Relaxed structures from a DFT study of C on O's site next to Zn on In's site in In2O3 (Ia-3)

They can include metastable forms, forms that only their symmetry keeps from distorting, and reference structures, such as a clean host or a free molecule. Many lattices were held, and may come from another functional. Learned potentials proposed many of the starting structures, and made any amorphous part.

A supercell with the defect (1 C, 31 In, 47 O and 1 Zn atoms, charge +3), relaxed in r2SCAN:
80
Lattice="0 10.157 0 0 0 -10.157 -10.157 0 0" pbc="T T T"
In -5.012 5.046 -10.153
In -0.013 0.069 -10.074
In -2.621 7.355 -10.057
In 0 4.977 -10.012
In -7.509 7.877 -9.998
O -6.505 1.334 -9.213
O -3.618 3.741 -9.205
O -1.425 8.848 -9.179
O -8.721 6.378 -9.064
O -3.747 0.978 -8.759
O -0.994 1.475 -8.835
O -9.127 3.582 -8.815
O -4.13 6.5 -8.802
O -5.994 8.759 -8.806
O -6.394 4.103 -8.743
O -1.352 6.066 -8.728
O -8.79 9.179 -8.749
In -5.064 2.535 -7.979
In -10.153 7.626 -7.935
In -7.264 0.048 -7.639
In -2.22 0.025 -7.631
In -7.898 5.029 -7.575
In -2.923 5.083 -7.624
In -0.002 2.512 -7.291
In -5.045 7.651 -7.275
O -1.387 4.06 -6.6
O -8.816 0.989 -6.523
O -6.41 6.092 -6.509
O -3.732 9.21 -6.513
O -6.051 1.465 -6.428
O -4.144 3.674 -6.427
O -0.958 8.726 -6.429
O -9.189 6.519 -6.227
O -1.449 1.357 -6.083
O -6.464 8.889 -6.097
O -8.755 3.761 -6.032
O -3.68 6.418 -6.021
In -0.142 5.011 -5.228
In -7.546 7.404 -5.184
In -5.059 0.043 -5.103
In -0.029 0.069 -5.129
In -7.612 2.204 -5.093
In -2.595 2.865 -5.124
In -5.124 5.076 -5.09
In -2.595 7.983 -5.112
O -1.397 6.374 -4.164
O -3.645 1.338 -4.115
O -6.541 3.761 -4.092
O -8.71 8.827 -4.149
O -9.183 1.421 -3.754
O -0.975 3.656 -3.783
O -1.398 9.236 -3.776
O -6.403 0.981 -3.669
O -3.777 4.131 -3.671
O -6.309 6.505 -3.691
O -4.172 8.702 -3.746
Zn -0.095 7.74 -3.627
In -5.062 2.521 -2.899
In -7.934 0.017 -2.604
In -2.206 5.061 -2.604
In -2.881 10.141 -2.551
In -7.179 5.007 -2.439
In -0.009 2.529 -2.227
In -5.115 7.631 -2.194
C -10.036 7.466 -1.745
O -8.827 4.169 -1.473
O -1.324 0.963 -1.432
O -4.102 1.414 -1.367
O -3.607 6.099 -1.423
O -6.573 9.128 -1.394
O -6.007 3.61 -1.317
O -0.723 6.697 -1.149
O -9.4 8.375 -1.105
O -8.74 1.269 -1.004
O -1.395 3.812 -1.006
O -3.71 8.827 -0.979
O -6.427 6.388 -0.923
In -5.099 0.025 -0.028
In -2.551 2.203 -0.036
In -7.593 2.847 -0.013

A supercell with the defect (1 C, 31 In, 47 O and 1 Zn atoms, charge +3), relaxed in HSE06:
80
Lattice="0 10.157 0 0 0 -10.157 -10.157 0 0" pbc="T T T"
In -0.014 0.072 -10.072
In -5.006 5.042 -10.143
In -2.621 7.35 -10.056
In -10.145 4.974 -10.01
In -7.507 7.872 -9.994
O -6.503 1.328 -9.206
O -3.613 3.74 -9.2
O -1.429 8.847 -9.182
O -8.707 6.373 -9.046
O -3.747 0.985 -8.763
O -0.999 1.472 -8.839
O -9.123 3.579 -8.822
O -4.119 6.499 -8.799
O -5.999 8.755 -8.805
O -6.39 4.09 -8.739
O -1.344 6.068 -8.724
O -8.793 9.179 -8.745
In -5.061 2.531 -7.974
In -10.151 7.626 -7.938
In -7.266 0.046 -7.637
In -2.224 0.021 -7.635
In -7.89 5.025 -7.572
In -2.919 5.083 -7.624
In -0.006 2.513 -7.299
In -5.049 7.646 -7.276
O -1.388 4.055 -6.602
O -8.818 0.999 -6.527
O -6.408 6.091 -6.501
O -3.74 9.204 -6.519
O -6.06 1.463 -6.428
O -4.136 3.672 -6.428
O -0.963 8.726 -6.439
O -9.182 6.521 -6.214
O -1.452 1.359 -6.098
O -6.464 8.885 -6.1
O -8.763 3.764 -6.044
O -3.685 6.416 -6.026
In -0.154 5.016 -5.241
In -7.547 7.409 -5.179
In -5.063 0.041 -5.105
In -0.03 0.076 -5.142
In -7.616 2.21 -5.096
In -2.595 2.858 -5.125
In -5.124 5.069 -5.093
In -2.603 7.984 -5.122
O -1.393 6.375 -4.163
O -3.654 1.338 -4.115
O -6.537 3.758 -4.087
O -8.713 8.831 -4.14
O -9.178 1.423 -3.759
O -0.981 3.658 -3.79
O -1.434 9.273 -3.817
O -6.403 0.989 -3.676
O -3.78 4.123 -3.674
O -6.329 6.499 -3.682
O -4.181 8.698 -3.747
Zn -0.138 7.788 -3.605
In -5.059 2.515 -2.9
In -7.925 0.025 -2.611
In -2.209 5.053 -2.61
In -2.888 10.145 -2.552
In -7.153 4.991 -2.426
In -0.007 2.529 -2.233
In -5.118 7.632 -2.192
C -10.073 7.494 -1.724
O -8.811 4.161 -1.48
O -1.323 0.968 -1.434
O -4.096 1.408 -1.366
O -3.595 6.097 -1.419
O -6.578 9.126 -1.391
O -5.997 3.599 -1.308
O -0.7 6.671 -1.132
O -9.39 8.343 -1.064
O -8.742 1.264 -1.011
O -1.381 3.81 -1.013
O -3.714 8.822 -0.984
O -6.41 6.385 -0.918
In -5.097 0.022 -0.024
In -2.548 2.205 -0.039
In -7.589 2.837 -0.009

A supercell with the defect (1 C, 31 In, 47 O and 1 Zn atoms, charge +3), relaxed in PBEsol:
80
Lattice="0 10.157 0 0 0 -10.157 -10.157 0 0" pbc="T T T"
In -5.011 5.044 -10.153
In -0.012 0.074 -10.07
In -2.623 7.352 -10.054
In -10.155 4.972 -10.009
In -7.506 7.877 -9.993
O -6.503 1.334 -9.21
O -3.619 3.74 -9.2
O -1.421 8.846 -9.179
O -8.724 6.378 -9.068
O -3.746 0.982 -8.763
O -0.999 1.475 -8.832
O -9.124 3.581 -8.811
O -4.13 6.498 -8.8
O -5.993 8.764 -8.803
O -8.79 9.178 -8.752
O -6.397 4.101 -8.747
O -1.353 6.067 -8.732
In -5.065 2.536 -7.979
In -10.154 7.626 -7.939
In -7.264 0.047 -7.637
In -2.22 0.024 -7.632
In -7.901 5.03 -7.576
In -2.925 5.085 -7.62
In -0.003 2.512 -7.288
In -5.047 7.65 -7.271
O -1.388 4.058 -6.598
O -8.815 0.992 -6.521
O -6.411 6.09 -6.506
O -3.734 9.21 -6.512
O -6.055 1.464 -6.428
O -4.145 3.677 -6.426
O -0.962 8.727 -6.431
O -9.184 6.518 -6.241
O -1.449 1.358 -6.085
O -6.46 8.888 -6.097
O -8.758 3.76 -6.034
O -3.686 6.419 -6.022
In -0.141 5.015 -5.231
In -7.546 7.4 -5.183
In -5.059 0.045 -5.103
In -0.029 0.068 -5.132
In -7.614 2.203 -5.092
In -2.595 2.868 -5.123
In -5.127 5.075 -5.087
In -2.596 7.984 -5.114
O -1.394 6.377 -4.169
O -8.713 8.823 -4.15
O -3.645 1.339 -4.112
O -6.542 3.759 -4.087
O -9.181 1.414 -3.752
O -0.975 3.661 -3.781
O -1.399 9.236 -3.778
O -6.404 0.985 -3.673
O -3.776 4.128 -3.675
O -6.305 6.501 -3.691
O -4.17 8.707 -3.744
Zn -0.098 7.741 -3.622
In -5.062 2.521 -2.9
In -7.932 0.016 -2.605
In -2.205 5.061 -2.607
In -2.882 10.14 -2.551
In -7.181 5.006 -2.436
In -0.008 2.528 -2.226
In -5.115 7.63 -2.194
C -10.045 7.476 -1.744
O -8.826 4.163 -1.467
O -1.325 0.966 -1.429
O -4.099 1.41 -1.368
O -3.604 6.1 -1.42
O -6.573 9.127 -1.389
O -6.004 3.611 -1.317
O -0.722 6.688 -1.157
O -9.394 8.377 -1.109
O -8.742 1.268 -1.007
O -1.392 3.811 -1.008
O -3.711 8.824 -0.981
O -6.424 6.39 -0.924
In -5.098 0.026 -0.028
In -2.552 2.205 -0.037
In -7.592 2.847 -0.014

A supercell with the defect (1 C, 31 In, 47 O and 1 Zn atoms, charge +3), relaxed in RPBE:
80
Lattice="0 10.157 0 0 0 -10.157 -10.157 0 0" pbc="T T T"
In -0.012 0.069 -10.075
In -2.619 7.358 -10.06
In -0.013 4.972 -10.008
In -7.506 7.88 -9.995
O -6.517 1.338 -9.216
O -3.611 3.749 -9.205
O -1.427 8.853 -9.175
O -8.724 6.374 -9.076
O -3.753 0.976 -8.752
O -0.995 1.486 -8.837
O -9.128 3.572 -8.818
O -4.137 6.508 -8.809
O -5.984 8.762 -8.808
O -6.391 4.111 -8.746
O -1.352 6.069 -8.725
O -8.793 9.176 -8.748
In -5.065 2.541 -7.983
In -10.153 7.625 -7.93
In -2.216 0.027 -7.628
In -7.262 0.051 -7.639
In -7.9 5.028 -7.58
In -2.928 5.09 -7.618
In -0.001 2.508 -7.283
In -5.034 7.658 -7.271
O -1.376 4.066 -6.607
O -8.823 0.977 -6.524
O -6.403 6.091 -6.525
O -3.727 9.216 -6.51
O -6.049 1.479 -6.422
O -4.152 3.673 -6.419
O -0.954 8.716 -6.413
O -9.193 6.529 -6.221
O -1.458 1.352 -6.071
O -6.461 8.899 -6.096
O -8.742 3.761 -6.029
O -3.671 6.418 -6.011
In -0.123 4.999 -5.212
In -7.536 7.401 -5.19
In -5.052 0.051 -5.1
In -0.036 0.063 -5.109
In -7.613 2.196 -5.088
In -2.597 2.876 -5.122
In -5.13 5.084 -5.082
In -2.584 7.984 -5.095
O -1.405 6.356 -4.17
O -8.683 8.837 -4.158
O -3.627 1.336 -4.108
O -6.569 3.776 -4.096
O -9.185 1.427 -3.75
O -0.975 3.641 -3.78
O -6.397 0.981 -3.656
O -3.786 4.14 -3.659
O -6.299 6.517 -3.696
Zn -0.029 7.672 -3.666
O -4.173 8.697 -3.75
O -1.362 9.199 -3.725
In -5.068 2.532 -2.901
In -7.938 0.012 -2.598
In -2.202 5.065 -2.599
In -7.222 5.031 -2.456
In -2.874 10.135 -2.549
In -0.013 2.528 -2.219
In -5.115 7.63 -2.193
C -9.991 7.43 -1.765
O -8.864 4.19 -1.492
O -1.319 0.959 -1.436
O -4.105 1.428 -1.365
O -3.617 6.104 -1.432
O -6.564 9.131 -1.395
O -6.024 3.62 -1.329
O -0.741 6.712 -1.182
O -9.4 8.395 -1.151
O -8.732 1.271 -1
O -1.415 3.815 -0.999
O -3.7 8.835 -0.979
O -6.449 6.387 -0.927
In -5.103 0.034 -0.035
In -2.555 2.202 -0.035
In -7.595 2.858 -0.024
In -5.013 5.047 -0.011
